Relaxed structures from a DFT study of an O vacancy near the interface of amorphous Al2O3 on amorphous InGaZn4O7

They can include metastable forms and reference structures, such as a clean host or a free molecule. Learned potentials proposed many of the starting structures, and made any amorphous part.

A reaction's end (Al52Ga11HIn11O154Zn44, charge +1), relaxed in HSE06:
273
Lattice="11 0 0 0 11 0 0 0 25.5228" pbc="T T T"
Al 3.637 1.33 0.046
Zn 3.597 4.385 0.049
Zn 0.566 1.315 0.189
O 5.545 3.89 0.164
O 8.57 7.751 0.162
Al 10.706 4.573 0.335
Zn 2.252 6.965 0.355
Zn 10.527 7.899 0.39
Zn 5.103 8.63 0.358
Ga 6.656 0.494 0.5
O 7.021 9.726 0.561
In 7.584 5.822 0.655
O 3.215 8.829 0.767
Zn 8.62 2.304 1.399
O 3.005 5.608 1.424
O 6.023 7.199 1.416
O 3.971 1.855 1.701
O 10.429 1.555 1.819
O 6.874 1.364 2.104
O 7.773 3.987 2.054
O 10.874 4.478 2.118
O 0.871 7.602 2.064
In 7.742 8.453 2.106
In 5.726 3.195 2.261
Zn 4.464 6.535 2.37
Zn 1.369 5.702 2.561
O 8.68 6.598 2.555
Zn 2.354 8.904 2.595
Zn 10.678 10.902 2.795
Ga 3.045 0.965 3.044
O 9.516 9.357 2.96
O 1.661 10.69 3.037
Zn 0.323 2.795 3.152
O 4.871 4.874 3.286
Zn 10.468 7.674 3.478
In 8.925 4.825 3.635
O 3.787 7.922 3.61
O 6.942 9.584 3.631
O 2.166 2.45 3.792
O 4.381 0.022 3.858
Zn 6.289 0.65 3.851
O 5.519 2.548 4.374
O 1.949 5.466 4.441
Zn 5.262 8.972 4.434
In 3.44 3.861 4.606
Ga 8.611 10.002 4.607
O 10.187 3.401 4.684
O 10.239 0.158 4.788
Zn 5.745 5.72 4.809
O 0.908 8.386 4.81
O 9.945 6.322 5.026
Zn 2.593 7.323 5.056
Zn 1.014 10.335 5.12
O 7.562 5.021 5.271
O 7.637 0.429 5.358
O 6.307 7.374 5.55
Zn 4.218 0.504 5.74
In 0.37 4.836 5.724
O 8.868 8.637 5.831
Zn 9.35 1.559 5.926
Ga 8.08 6.849 5.898
O 4.622 4.656 6.065
O 2.356 0.235 6.198
In 6.405 3.225 6.214
O 5.055 9.772 6.202
In 10.728 7.933 6.52
O 1.769 3.59 6.675
O 3.195 7.759 6.84
Zn 6.581 10.879 6.928
Zn 1.451 1.676 7
O 5.292 1.498 7.065
O 8.098 2.435 7.18
Zn 5.244 8.143 7.19
O 0.512 6.169 7.416
Zn 2.732 9.636 7.443
O 0.722 9.406 7.493
O 10.633 1.501 7.575
O 8.647 6.853 7.72
Zn 4.661 5.197 7.92
O 6.209 4.097 8.203
Zn 2.25 6.833 8.217
Zn 9.57 2.859 8.525
Ga 1.925 3.846 8.521
O 5.554 6.827 8.538
O 6.683 9.783 8.501
Zn 10.927 10.81 8.516
Zn 4.199 1.236 8.644
O 2.481 2.123 8.901
Zn 7.27 5.635 8.88
Zn 10.204 5.738 8.947
Zn 6.834 2.469 8.978
O 3.086 5.144 9.046
In 8.197 8.516 8.974
O 3.767 10.349 8.96
O 0.372 4.031 9.439
O 8.77 4.481 9.403
O 9.399 10.087 9.584
O 2.407 7.625 9.932
O 5.511 1.51 10.126
O 8.491 2.049 10.085
O 1.067 10.859 10.11
Zn 5.649 10.343 10.16
O 10.429 7.149 10.269
O 7.496 7.153 10.366
Zn 5.509 7.373 10.398
Ga 8.515 0.344 10.733
In 2.777 9.579 10.663
In 1.939 1.591 10.874
Zn 3.448 5.335 11.032
Ga 1.054 7.213 11.076
Ga 8.416 3.697 11.171
Zn 10.672 9.75 11.182
O 4.707 8.921 11.261
O 3.42 3.314 11.424
O 6.599 3.927 11.355
Zn 0.369 4.399 11.368
O 7.125 10.477 11.427
Zn 8.898 7.013 11.688
Ga 5.417 2.457 11.763
O 9.604 4.979 11.907
O 4.924 6.195 11.928
O 9.853 0.306 11.988
O 1.145 8.773 12.034
O 2.923 0.188 12.075
O 1.668 5.751 12.073
O 0.71 2.662 12.187
H 3.191 3.481 12.357
O 9.388 8.692 12.634
Zn 6.416 5.285 12.801
Ga 10.218 1.773 12.923
O 8.574 2.585 12.863
Zn 4.734 7.906 12.982
Zn 7.722 9.644 13.048
O 7.951 6.391 13.549
Zn 0.017 8.596 13.638
Zn 9.688 5.57 13.781
Al 2.938 10.979 13.785
O 2.997 7.469 13.889
Al 2.029 5.999 13.984
Zn 4.786 2.462 14.122
O 2.701 4.344 14.144
O 6.31 8.407 14.095
Zn 1.628 2.686 14.169
O 0.254 6.725 14.286
O 0.128 1.376 14.427
O 6.591 4.168 14.442
O 3.099 1.493 14.527
O 4.131 9.845 14.463
Ga 8.144 3.188 14.578
O 7.224 10.679 14.646
O 1.543 9.927 14.66
O 9.876 3.935 14.76
Al 7.525 7.395 14.976
Al 2.905 8.71 15.092
Al 5.775 9.836 15.254
Al 0.389 0.098 15.553
O 9.018 7.873 15.834
O 8.01 1.924 15.913
O 1.885 5.957 15.943
O 9.777 10.427 15.892
Al 8.166 0.205 15.988
O 4.692 3.156 15.998
Al 3.071 4.358 16.017
Al 5.999 4.816 16.029
O 4.395 5.627 15.979
Al 0.311 6.729 16.115
O 1.452 3.29 16.206
O 6.8 6.434 16.236
Al 10.761 3.906 16.271
O 5.362 0.19 16.563
O 3.174 8.276 16.718
O 6.315 8.908 16.69
O 10.247 5.553 16.843
Al 9.757 8.986 16.936
O 7.522 4.207 16.986
O 0.42 8.296 16.954
O 0.921 0.585 17.058
Al 4.894 1.798 17.122
O 9.924 2.952 17.389
Al 3.514 6.399 17.397
Al 1.647 2.041 17.51
Al 8.033 2.579 17.626
Al 8.638 5.395 17.67
O 7.777 10.959 17.727
Al 6.407 7.458 17.79
O 3.318 1.57 17.918
O 3.119 4.608 17.856
Al 1.916 8.579 17.988
Al 6.101 10.236 17.971
O 6.205 2.408 18.206
O 5.017 6.527 18.432
O 7.764 6.602 18.612
O 2.376 7.04 18.629
O 9.532 9.411 18.646
O 2.29 10.046 18.827
O 1.14 2.922 18.939
O 8.813 1.873 19.139
O 5.967 8.814 19.071
Al 8.961 0.11 19.244
Al 3.368 0.379 19.241
Al 10.233 3.064 19.19
O 9.159 4.556 19.211
O 5.131 0.169 19.306
Al 2.533 4.133 19.442
Al 5.755 3.099 19.75
O 0.777 8.419 20.015
O 3.959 3.09 20.108
O 6.458 4.69 20.093
O 1.176 5.223 20.089
Al 5.205 5.93 20.082
Al 10.037 8.494 20.053
Al 8.164 5.636 20.217
O 10.702 0.235 20.253
Al 2.086 6.866 20.353
Al 1.217 10.153 20.398
O 9.361 6.993 20.477
O 3.591 5.56 20.644
Al 5.053 8.634 20.57
O 7.772 10.767 20.555
O 2.473 0.434 20.777
Al 6.129 0.339 20.865
O 10.589 2.987 20.985
O 3.324 8.297 20.959
O 5.917 2.059 21.161
O 5.877 7.155 21.186
Al 0.629 4.315 21.459
O 9.571 9.181 21.638
O 5.29 9.988 21.645
Al 10.777 1.378 21.691
Al 4.251 2.627 21.86
O 2.242 3.715 22.08
O 8.386 5.565 22.06
O 1.846 6.614 22.138
Al 9.055 7.303 22.199
Al 8.424 10.458 22.225
O 0.982 10.049 22.319
O 9.252 1.1 22.518
Al 3.319 5.313 22.529
Al 2.378 0.303 22.57
Al 2.992 8.053 22.74
O 3.977 1.136 22.777
O 4.743 4.072 22.823
O 6.855 0.303 22.98
O 1.091 1.579 22.957
O 10.812 4.798 22.966
O 7.648 7.956 22.986
Al 5.997 7.215 23.079
O 4.232 6.818 23.152
O 10.462 7.486 23.275
O 7.586 3.37 23.393
Al 8.983 4.575 23.351
Al 10.647 9.301 23.354
Al 5.083 10.559 23.378
Al 7.915 1.644 23.535
O 3.271 9.834 23.475
Al 0.839 6.338 23.655
Al 1.678 3.241 23.797
O 8.993 9.931 23.886
Al 6.073 4.212 24
O 2.303 5.08 24.094
O 5.769 8.86 24.078
O 6.558 5.879 24.208
O 1.956 7.857 24.207
Al 7.717 8.888 24.546
O 3.048 2.726 24.777
Al 2.141 9.562 24.996
O 5.062 0.397 25.08
O 0.415 3.149 25.104
O 9.092 4.729 25.129
O 0.323 9.538 25.058
O 8.022 1.465 25.261
O 0.359 6.139 25.414
O 2.195 0.305 25.516
